Relaxed surfaces of Ca3Mg5F16 (P2/c)

Miller indices refer to the conventional cell with roughly a = 19.7 Å, b = 5.5 Å, c = 5.2 Å, beta = 91.7°. A slab's termination, or an adsorbate's site, needn't be the most stable one. Unless it was free, the lattice is the bulk crystal's, which may come from another functional.

A (411) slab (24 Ca, 128 F and 40 Mg atoms), relaxed in r2SCAN+rVV10:
192
Lattice="7.5728 0 0 -0.1462 25.1136 0 0 0 26.9871" pbc="T T F"
F 5.558 24.095 7.659
F 1.897 17.479 7.77
F 5.299 11.009 7.859
F 7.361 1.422 7.969
F 3.066 20.325 8.16
F 2.621 23.236 8.162
F 1.287 4.528 8.321
F 6.558 13.804 8.276
F 5.662 16.891 8.341
F 6.005 4.459 8.367
F 2.238 7.213 8.39
F 0.209 20.332 8.431
F 3.684 1.029 8.518
F 1.485 10.324 8.477
F 3.665 13.821 8.597
Mg 1.756 21.605 8.618
Mg 7.125 24.68 8.626
Ca 3.641 18.274 8.821
F -0.013 22.765 8.834
Ca 5.471 2.418 8.947
Ca 7.064 11.715 8.93
Mg 5.284 15.046 8.903
Ca 0.124 18.032 8.931
Mg 4.068 24.259 8.881
Ca 1.766 2.267 9.043
Mg 2.797 5.513 9.117
F 7.081 7.045 9.133
Mg 1.057 8.518 9.094
Ca 3.546 11.466 9.065
F 3.55 3.734 9.176
Mg 6.284 21.334 9.244
Mg 2.122 14.737 9.416
Mg 7.372 5.086 9.491
F 5.496 19.541 9.467
F 1.195 0.161 9.704
Mg 5.465 8.058 9.65
F 6.888 9.427 9.708
F 1.383 12.926 9.652
F 0.643 15.898 9.657
F 3.538 16.047 9.666
F 4.059 9.324 9.793
F 4.767 22.397 9.756
F 5.868 0.142 9.862
F 4.324 6.447 9.99
F 7.515 3.151 10.163
F 1.924 18.774 10.23
F 5.373 12.205 10.341
F 1.462 5.618 10.591
F 1.917 21.758 10.551
F 5.779 15.17 10.743
F 3.47 24.263 10.836
F 1.6 8.665 10.896
F 6.989 18.002 11.107
F 6.742 20.986 11.126
F 5.186 2.362 11.232
F 2.892 11.411 11.249
F 2.411 2.152 11.253
F 6.305 5.039 11.271
F 2.16 14.553 11.409
F 4.212 18.011 11.376
Mg 3.653 22.343 11.442
F 0.037 11.421 11.518
Mg 5.656 19.341 11.521
F 5.553 7.972 11.6
F -0.091 23.708 11.706
Mg 1.552 12.684 11.776
F 3.934 20.438 11.784
Ca 1.766 0.066 11.893
Ca 0.035 15.919 11.858
Mg 6.838 3.195 12.026
Mg 4.857 6.116 11.971
Ca 3.449 9.337 12.039
Ca 4.039 15.821 12.027
Mg 2.56 18.975 12.032
Mg 0.593 21.931 12.047
Ca 5.621 25.044 12.102
F 3.472 4.678 12.2
Ca 7.431 9.231 12.205
Mg 5.909 12.389 12.181
F 7.476 1.389 12.3
Mg 3.736 2.773 12.513
Mg 1.748 5.743 12.501
F 7.423 13.682 12.49
F 1.888 17.124 12.472
F 4.549 13.656 12.646
F 3.219 7.11 12.65
F 5.314 10.535 12.677
F 4.995 22.967 12.674
F 0.417 7.093 12.819
F 1.14 20.088 12.774
F 2.221 22.833 12.779
F 0.672 4.112 13.001
F 3.872 0.827 13.069
F 5.888 16.504 13.201
F 1.717 9.955 13.353
F 5.45 3.283 13.528
F 5.91 19.481 13.459
F 2.069 12.81 13.635
F 5.472 6.261 13.786
F -0.086 21.938 13.918
F 3.114 18.653 13.987
F 2.647 2.676 14.213
F 3.37 15.672 14.168
F 1.419 25.046 14.208
F 6.81 9.109 14.341
F 6.045 12.23 14.31
F 0.567 15.655 14.337
F 6.218 24.911 14.313
F 1.898 5.641 14.515
F 3.936 9.083 14.497
Mg 2.038 17.022 14.487
Mg 0.051 19.992 14.474
F 3.883 21.375 14.687
Mg 5.45 10.375 14.807
Ca 3.928 13.534 14.782
F 0.315 18.087 14.787
Mg 3.194 0.834 14.941
Ca 0.337 13.427 14.948
Ca 5.592 22.834 14.885
Mg 1.227 3.789 14.955
Ca 7.32 6.943 14.96
Mg 6.502 16.649 15.016
Mg 4.521 19.57 14.961
Ca 3.751 6.845 15.129
Ca 2.02 22.699 15.094
F 7.425 2.327 15.203
Mg 2.234 10.081 15.211
F 3.731 24.17 15.281
F 5.806 14.793 15.387
Mg 0.134 0.422 15.546
Mg 5.704 3.424 15.466
F 3.749 11.344 15.469
F 7.148 4.754 15.611
F 1.627 8.212 15.578
F 0.894 11.353 15.738
F 5.054 17.726 15.716
F 1.376 20.612 15.734
F 6.173 20.403 15.755
F 4.618 1.779 15.861
F 4.37 4.763 15.88
F 2.187 14.1 16.091
F 5.58 7.595 16.244
F 0.17 23.616 16.151
F 1.87 1.007 16.436
F 2.324 17.147 16.396
F 5.987 10.56 16.646
F 1.862 3.991 16.757
F 3.844 19.614 16.825
F 7.035 16.318 16.997
F 5.491 22.623 17.125
F 6.592 0.368 17.231
F 7.3 13.441 17.194
F 0.248 6.718 17.321
F 3.143 6.867 17.33
F 2.404 9.839 17.335
F 4.471 13.338 17.279
Mg 5.894 14.707 17.337
F 2.592 22.604 17.283
F 5.863 3.224 17.52
Mg 3.987 17.679 17.496
Mg 1.665 8.028 17.571
Mg 5.075 1.431 17.743
F 0.237 19.03 17.811
Ca 0.24 11.299 17.922
Mg 2.73 14.246 17.893
F 4.278 15.719 17.854
Mg 0.99 17.252 17.87
Ca 2.021 20.498 17.944
Ca 5.888 20.346 18.041
Ca 3.663 4.733 18.056
Mg 6.075 7.719 18.084
Ca 4.295 11.05 18.057
Mg 7.145 23.62 18.106
F 3.8 -0.001 18.153
Ca 0.146 4.491 18.166
Mg 2.03 1.16 18.369
F 0.121 8.944 18.39
Mg 4.088 23.198 18.361
F 2.301 12.441 18.51
F 0.102 21.736 18.469
F 3.577 2.433 18.556
F 5.697 5.874 18.646
F 1.549 15.551 18.597
F 5.355 18.306 18.62
F 4.801 8.961 18.711
F 2.499 18.237 18.666
F 0.721 2.44 18.827
F 1.02 24.643 18.826
F 3.998 21.343 19.018
F 6.06 11.756 19.128
F 1.889 5.286 19.217
F 5.655 23.783 19.328

A (010) slab (12 Ca, 64 F and 20 Mg atoms), relaxed in r2SCAN+rVV10:
96
Lattice="5.2503 0 0 0.6329 19.6885 0 0 0 25.237" pbc="T T F"
F 5.174 1.372 7.498
F 3.334 18.316 7.498
F 0.278 5.841 7.601
F 2.628 8.729 7.645
F 0.63 10.96 7.645
F 2.98 13.848 7.601
F 2.304 3.509 7.863
F 0.954 16.179 7.863
Mg 3.837 2.45 8.226
Mg 4.672 17.239 8.226
Ca 4.067 7.274 8.369
Ca 4.442 12.415 8.369
Ca 1.313 0 8.63
Mg 1.629 9.844 8.833
Mg 1.147 4.716 8.881
Mg 2.111 14.972 8.881
F 4.697 3.75 9.282
F 3.811 15.938 9.282
F 3.039 1.181 9.355
F 2.626 5.936 9.42
F 0.632 13.752 9.42
F 5.47 18.508 9.355
F 5.4 8.667 9.458
F 3.109 11.021 9.458
F 5.241 5.972 10.22
F 3.267 13.716 10.22
F 2.744 8.692 10.261
F 0.514 10.997 10.261
F 0.417 1.274 10.374
F 2.841 18.414 10.374
F 1.956 3.808 10.568
F 1.302 15.881 10.568
Mg 3.71 4.814 10.746
Mg 4.798 14.874 10.746
Mg 4.254 9.844 10.808
Ca 3.938 0 11.114
Ca 1.379 7.312 11.421
Ca 1.879 12.376 11.421
Mg 1.004 2.54 11.716
Mg 2.254 17.148 11.716
F 4.509 3.519 11.951
F 3.999 16.169 11.951
F 3.132 6.065 12.086
F 4.893 8.556 12.092
F 3.615 11.133 12.092
F 5.377 13.623 12.086
F 2.516 1.355 12.258
F 0.742 18.333 12.258
F 5.141 1.355 12.979
F 3.367 18.333 12.979
F 2.268 8.556 13.145
F 0.99 11.133 13.145
F 0.507 6.065 13.151
F 2.751 13.623 13.151
F 1.884 3.519 13.286
F 1.374 16.169 13.286
Mg 3.629 2.54 13.521
Mg 4.879 17.148 13.521
Ca 4.004 7.312 13.816
Ca 4.504 12.376 13.816
Ca 1.313 0 14.123
Mg 1.629 9.844 14.429
Mg 1.085 4.814 14.491
Mg 2.173 14.874 14.491
F 4.581 3.808 14.669
F 3.927 15.881 14.669
F 3.042 1.274 14.863
F 5.467 18.414 14.863
F 2.616 5.972 15.016
F 5.37 8.692 14.976
F 3.139 10.997 14.976
F 0.642 13.716 15.016
F 5.251 5.936 15.817
F 2.774 8.667 15.779
F 0.484 11.021 15.779
F 3.258 13.752 15.817
F 0.414 1.181 15.881
F 2.844 18.508 15.881
F 2.072 3.75 15.955
F 1.186 15.938 15.955
Mg 3.772 4.716 16.356
Mg 4.254 9.844 16.404
Mg 4.736 14.972 16.356
Ca 3.938 0 16.607
Ca 1.442 7.274 16.868
Ca 1.816 12.415 16.868
Mg 1.211 2.45 17.011
Mg 2.047 17.239 17.011
F 4.929 3.509 17.374
F 3.58 16.179 17.374
F 2.903 5.841 17.636
F 5.253 8.729 17.592
F 3.255 10.96 17.592
F 5.606 13.848 17.636
F 2.549 1.372 17.739
F 0.709 18.316 17.739

A (110) slab (12 Ca, 64 F and 20 Mg atoms), relaxed in r2SCAN+rVV10:
96
Lattice="5.2503 0 0 0.6329 20.4308 0 0 0 26.6756" pbc="T T F"
F 3.095 12.654 7.521
F 0.185 0.044 8.178
F 0.654 9.93 8.244
F 4.173 15.08 8.515
Mg 2.559 14.09 8.613
Ca 4.607 11.569 8.673
F 2.585 7.848 8.815
F 3.108 17.866 8.887
F 4.382 2.445 9.22
Mg 0.741 1.445 9.302
F 0.928 13.119 9.266
Ca 4.589 19.354 9.329
F 0.179 5.223 9.592
Mg 1.618 9.206 9.707
F 1.585 15.488 9.67
F 2.377 0.477 9.94
Ca 3.891 6.664 10.023
F 3.125 10.509 10.02
F 3.552 13.237 10.112
Mg 5.064 14.626 10.166
F 1.703 2.839 10.37
Mg 2.456 17.052 10.468
F 0.852 18.275 10.647
F 5.371 8.249 10.655
F 5.002 0.572 10.795
Mg 3.476 1.967 10.849
F 0.52 10.719 10.752
F 4.179 16.142 11.025
Mg 0.8 4.387 11.172
F 2.386 5.626 11.359
F 2.72 8.45 11.386
F 3.492 18.532 11.424
Ca 1.982 12.32 11.515
Mg 4.248 9.732 11.606
F 4.33 3.483 11.729
F 5.572 13.782 11.831
F 4.999 5.862 12.125
Mg 5.032 17.495 12.225
Ca 1.961 20.078 12.207
F 1.572 16.532 12.257
F 2.972 1.119 12.515
F 3.691 11.321 12.53
F 2.921 14.012 12.786
Mg 3.467 4.836 12.932
Ca 1.264 7.431 12.862
F 1.688 3.866 12.958
F 4.825 8.839 13.205
F 5.506 19.074 13.21
F 0.378 1.357 13.465
F 1.058 11.592 13.471
Mg 2.416 15.595 13.744
F 4.195 16.565 13.717
Ca 4.619 13 13.814
F 2.962 6.418 13.89
F 2.192 9.11 14.146
F 2.911 19.312 14.161
F 4.311 3.898 14.419
Ca 3.922 0.353 14.468
Mg 0.851 2.936 14.451
F 0.885 14.569 14.551
F 0.311 6.648 14.844
F 1.553 16.948 14.947
Mg 1.636 10.699 15.069
Ca 3.901 8.111 15.16
F 2.391 1.898 15.252
F 3.163 11.981 15.29
F 3.497 14.804 15.317
Mg 5.083 16.044 15.503
F 1.704 4.288 15.65
Mg 2.407 18.464 15.826
F 5.363 9.712 15.924
F 0.881 19.859 15.881
F 5.031 2.156 16.028
F 0.512 12.182 16.02
Mg 3.428 3.379 16.208
F 4.18 17.592 16.305
Mg 0.819 5.805 16.51
F 2.331 7.193 16.564
F 2.758 9.921 16.656
Ca 1.993 13.767 16.652
F 3.507 19.954 16.736
F 4.298 4.943 17.005
Mg 4.265 11.225 16.969
F 5.704 15.208 17.084
Ca 1.295 1.077 17.346
F 4.955 7.311 17.41
Mg 5.142 18.985 17.374
F 1.501 17.985 17.455
F 2.775 2.565 17.789
F 3.298 12.583 17.86
Ca 1.276 8.862 18.003
Mg 3.324 6.341 18.063
F 1.71 5.351 18.16
F 5.229 10.501 18.432
F 5.698 20.387 18.497
F 2.788 7.777 19.155

A (410) slab (18 Ca, 96 F and 30 Mg atoms), relaxed in r2SCAN+rVV10:
144
Lattice="5.2503 0 0 0.6329 29.3961 0 0 0 24.9633" pbc="T T F"
F 4.012 10.094 7.52
F 0.173 6.439 7.566
F 3.723 17.471 7.575
F 5.149 21.127 7.635
F 0.887 14.022 7.697
F 3.064 3.071 7.814
F 5.442 28.522 7.756
F 3.003 25.034 7.864
Ca 1.926 5.304 8.038
Ca 1.981 16.32 8.038
F 2.813 7.433 8.051
F 1.091 18.455 8.109
F 2.19 0.065 8.225
Mg 2.425 9.293 8.191
F 3.352 14.52 8.209
Ca 1.906 27.325 8.209
F 0.564 3.485 8.259
F 1.502 11.119 8.25
Mg 1.485 20.314 8.294
Mg 1.67 1.882 8.446
Mg 2.302 12.892 8.406
F 2.404 22.137 8.388
F 5.786 25.526 8.371
Mg 1.591 23.9 8.565
F 4.079 12.32 9.059
Mg 4.952 10.578 9.181
F 5.068 23.323 9.217
F 0.829 8.909 9.259
Mg 4.938 14.174 9.308
F 3.092 19.907 9.331
Mg 4.205 21.577 9.303
F 5.5 16.009 9.424
Mg 4.268 3.245 9.476
F 3.622 5.054 9.473
Ca 4.594 7.11 9.502
Ca 4.554 18.09 9.518
Mg 4.204 25.171 9.476
F 0.14 1.461 9.586
F 3.639 27.004 9.588
Ca 4.574 29.083 9.709
F 3.46 9.379 9.858
F 0.46 20.391 9.966
F 2.792 1.971 10.06
F 1.024 5.717 10.063
F 1.396 13.336 10.068
F 2.848 16.717 10.078
F 2.497 24.325 10.234
F 1.039 27.697 10.249
F 0.254 10.794 11.032
F 4.082 14.145 11.099
F 3.649 21.767 11.164
F 4.864 3.349 11.33
F 5.06 25.123 11.268
F 3.138 7.105 11.367
F 0.794 18.096 11.358
F 3.084 29.078 11.525
Ca 1.941 9.394 11.59
F 2.849 11.52 11.709
Ca 1.953 20.391 11.72
F 0.513 7.62 11.808
Mg 2.331 13.375 11.771
F 3.413 18.641 11.828
Ca 1.297 1.957 11.856
Mg 1.634 5.873 11.874
Mg 2.32 16.936 11.91
F 1.052 22.501 11.864
Mg 1.568 24.36 11.944
F 5.086 0.208 12.01
F 2.218 4.039 11.979
F 1.479 15.2 12.081
Mg 1.564 27.911 12.087
F 2.419 26.174 12.253
F 4.097 16.409 12.71
Mg 4.952 14.672 12.877
F 5.037 27.383 12.882
F 3.665 9.148 12.984
F 0.797 12.978 12.953
Mg 4.948 18.223 13.02
Mg 4.249 7.314 13.089
Ca 4.586 11.229 13.108
F 5.464 20.082 13.099
F 3.103 23.941 13.135
Mg 4.196 25.646 13.054
F 0.119 5.567 13.155
Ca 4.563 22.192 13.243
Mg 4.185 29.208 13.192
F 3.034 1.666 13.254
Ca 3.942 3.793 13.373
F 3.432 13.505 13.438
F 2.745 6.082 13.596
F 1.019 9.838 13.633
F 5.722 24.487 13.605
F 1.456 17.46 13.695
F 2.867 20.816 13.799
F 0.379 2.393 13.932
F 2.434 28.438 13.864
F 5.477 14.886 14.714
F 4.019 18.258 14.73
F 4.859 7.47 14.9
F 3.091 11.216 14.903
F 3.668 25.866 14.885
F 5.12 29.247 14.896
F 0.805 22.192 14.998
F 2.423 3.808 15.106
Ca 1.942 13.5 15.254
F 0.493 11.726 15.378
F 2.877 15.578 15.376
Ca 1.962 24.493 15.445
Ca 1.289 6.077 15.462
F 2.261 8.133 15.49
Mg 1.615 9.942 15.487
Mg 2.312 17.411 15.487
F 1.016 26.574 15.539
F 3.424 22.676 15.632
F 5.054 4.278 15.704
F 1.448 19.26 15.746
Mg 2.311 21.006 15.66
Mg 1.578 28.409 15.656
Mg 0.931 2.609 15.783
F 1.804 0.867 15.904
Mg 4.925 18.683 16.398
Mg 4.213 11.304 16.517
Mg 3.581 0.295 16.557
F 0.73 17.056 16.593
F 4.112 20.446 16.576
F 4.381 2.068 16.713
F 5.319 9.702 16.704
F 3.693 13.121 16.739
Mg 5.031 22.269 16.669
Mg 3.458 3.894 16.772
Ca 4.61 15.257 16.755
F 3.164 28.062 16.754
F 3.07 5.754 16.912
Ca 3.957 7.883 16.926
F 5.425 24.127 16.854
Ca 4.535 26.263 16.925
F 2.819 10.116 17.15
F 3.513 17.549 17.099
F 1.074 14.061 17.208
F 1.367 21.456 17.328
F 5.629 28.56 17.266
F 1.871 3.093 17.444
F 0.46 6.748 17.398
F 2.793 25.112 17.388
